Relaxed point defects in Sm4RhSn4 (C2/m)

Each is one defect in a periodic cell, named by the atoms that it adds and removes. Nearby atoms may have rearranged, and its site needn't be the most stable one. Unless it was free, the lattice is the bulk crystal's, which may come from another functional.

One Sn vacancy (Rh10Sm40Sn39), relaxed in PBEsol:
89
Lattice="-4.9089 0 18.3644 16.1514 0 -18.3558 21.7727 11.2813 -18.3516" pbc="T T T"
Sm 30.67 9.057 -29.224
Sn 28.347 6.762 -28.034
Rh 26.509 6.752 -25.926
Sm 29.022 9.021 -25.875
Sm 25.87 9.016 -23.888
Sm 23.257 6.762 -21.594
Sn 26.361 6.774 -21.583
Sm 28.882 9.018 -21.605
Sn 22.789 4.51 -19.434
Sn 22.792 9.021 -19.439
Sm 25.874 9.051 -19.396
Sm 17.671 4.516 -17.273
Sm 23.293 6.765 -17.269
Sn 20.748 9.04 -17.257
Sm 28.914 9.054 -17.315
Sn 20.752 4.502 -17.248
Sm 14.625 0 -15.107
Sn 17.19 2.244 -15.114
Sn 17.182 6.825 -15.109
Sm 20.279 6.77 -15.102
Sn 22.811 9.038 -15.11
Sm 25.927 9.065 -15.091
Sn 15.296 2.241 -12.886
Sn 20.916 4.517 -12.876
Sn 15.295 6.764 -12.88
Sn 20.917 9.04 -12.882
Sm 17.668 4.507 -12.83
Sm 23.289 6.774 -12.826
Sm 17.665 9.02 -12.751
Rh 11.452 0 -10.806
Rh 17.033 2.258 -10.796
Sm 14.528 4.511 -10.838
Rh 17.05 6.798 -10.8
Sm 20.149 6.77 -10.834
Rh 22.654 9.024 -10.792
Sn 17.817 4.519 -9.674
Sn 12.192 2.251 -9.62
Sn 17.814 9.031 -9.616
Sn 9.589 0 -8.696
Sn 15.204 2.263 -8.683
Sn 15.201 6.786 -8.705
Sn 20.825 9.018 -8.679
Rh 15.979 4.529 -7.566
Sm 12.878 0 -7.486
Rh 10.347 2.252 -7.548
Sm 12.88 4.525 -7.508
Sm 18.501 6.757 -7.504
Rh 15.968 9.029 -7.544
Sn 6.467 0 -5.48
Sm 9.719 0 -5.525
Sn 12.089 2.265 -5.465
Sm 15.34 2.265 -5.528
Sm 9.719 4.514 -5.538
Sn 17.705 4.512 -5.465
Sn 12.084 6.769 -5.469
Sm 15.341 6.767 -5.534
Sn 17.71 9.016 -5.461
Sn 4.576 0 -3.266
Sm 7.109 2.263 -3.253
Sn 10.213 2.262 -3.232
Sm 12.727 4.519 -3.234
Sn 15.831 4.507 -3.223
Sn 15.835 9.019 -3.227
Sn 6.642 0 -1.121
Sm 9.72 0 -1.061
Sn 12.262 2.26 -1.079
Sn 12.259 6.771 -1.074
Sm 4.101 2.23 -1.045
Sm 9.719 4.515 -1.044
Sm 15.34 6.767 -1.039
Sm 7.141 2.227 1.037
Sm 1.565 0 1.061
Sn 4.727 0 1.149
Sn 10.218 2.241 1.104
Sn 10.222 6.78 1.112
Sm 4.155 2.216 3.261
Sn 6.652 4.456 3.251
Sm 9.749 4.511 3.258
Sn 4.848 0 5.417
Sm 1.552 0 5.537
Sm 7.135 2.262 5.609
Sm -1.612 0 7.538
Sm 3.988 2.224 7.492
Rh 6.52 4.483 7.56
Sn 1.649 0 8.703
Sn 4.671 4.495 9.655
Rh -0.176 0 10.798
Sm 2.34 2.26 10.841
Sm -3.429 0 15.117
